Relaxed structures: Fm-3m PbS(111) on R-3m Sb2Te3(0001)

2 cells of PbS(111) on 2 of Sb2Te3(0001), with [10-1] along [1-210]; the film is strained by +1.9% and +1.9% in the plane and −2.2% along its normal. The learned potential PET-MAD placed the film on the substrate, for up to three pairs of terminations. DFT then relaxed up to 6 Å on each side of the interface, with the rest of the substrate held and the rest of the film rigid, and the same atoms of each slab alone.

The interface (14 Pb, 14 S, 12 Sb and 18 Te atoms), relaxed in r2SCAN+rVV10:
58
Lattice="4.2821 0 0 0 7.4168 0 0 0 67.2" pbc="T T F"
Te 0.005 0 6.862
Te 2.146 3.709 6.862
Sb 2.145 1.239 8.553
Sb 0.004 4.948 8.553
Te 0.002 2.474 10.525
Te 2.143 6.183 10.525
Sb 0 0 12.493
Sb 2.141 3.708 12.493
Te 2.141 1.236 14.194
Te 0 4.944 14.194
Te 0 2.472 17.223
Te 2.141 6.181 17.223
Sb 0 0 18.924
Sb 2.141 3.708 18.924
Te 2.141 1.236 20.898
Te 0 4.944 20.898
Sb 0 2.472 22.872
Sb 2.141 6.181 22.872
Te 0 0 24.573
Te 2.141 3.708 24.573
Te 2.141 1.236 27.602
Te 0 4.944 27.602
Sb 0 2.472 29.303
Sb 2.141 6.181 29.303
Te 2.14 3.716 31.303
Te 4.281 7.395 31.283
Sb 2.139 1.209 33.212
Sb 4.281 4.943 33.343
Te 4.28 2.408 34.953
Te 2.14 6.223 35.018
Pb 2.136 3.595 37.432
S 4.277 4.831 38.705
S 2.135 1.341 38.802
Pb 4.277 2.396 40.408
Pb 2.135 6.177 40.441
S 2.135 3.807 42.123
S 4.277 7.348 42.076
Pb 2.135 1.24 43.778
Pb 4.276 4.949 43.778
S 4.276 2.477 45.455
S 2.135 6.185 45.455
Pb 4.276 0.004 47.133
Pb 2.135 3.713 47.133
S 2.135 1.24 48.81
S 4.276 4.949 48.81
Pb 4.276 2.477 50.487
Pb 2.135 6.185 50.487
S 4.276 0.004 52.165
S 2.135 3.713 52.165
Pb 2.135 1.24 53.842
Pb 4.276 4.949 53.842
S 2.137 6.067 55.498
S 4.279 2.582 55.575
Pb 4.279 0.053 57.216
Pb 2.137 3.723 57.216
S 2.142 1.081 58.815
S 4.279 5.174 59.008
Pb 2.139 6.362 60.311

The strained slab of Fm-3m PbS(111) alone (14 Pb and 14 S atoms), relaxed in r2SCAN+rVV10:
28
Lattice="4.2821 0 0 0 7.4168 0 0 0 38.4" pbc="T T F"
Pb 2.132 3.553 7.746
S 4.273 4.759 9.031
S 2.131 1.383 9.2
Pb 4.273 2.404 10.794
Pb 2.132 6.159 10.832
S 4.272 7.326 12.447
S 2.131 3.818 12.514
Pb 2.13 1.237 14.169
Pb 4.271 4.946 14.169
S 4.271 2.473 15.846
S 2.13 6.182 15.846
Pb 4.271 0.001 17.523
Pb 2.13 3.709 17.523
S 2.13 1.237 19.201
S 4.271 4.946 19.201
Pb 4.271 2.473 20.878
Pb 2.13 6.182 20.878
S 4.271 0.001 22.555
S 2.13 3.709 22.555
Pb 2.13 1.237 24.233
Pb 4.271 4.946 24.233
S 2.132 6.064 25.889
S 4.274 2.579 25.966
Pb 4.274 0.049 27.607
Pb 2.132 3.719 27.607
S 2.136 1.078 29.205
S 4.274 5.171 29.399
Pb 2.134 6.358 30.702
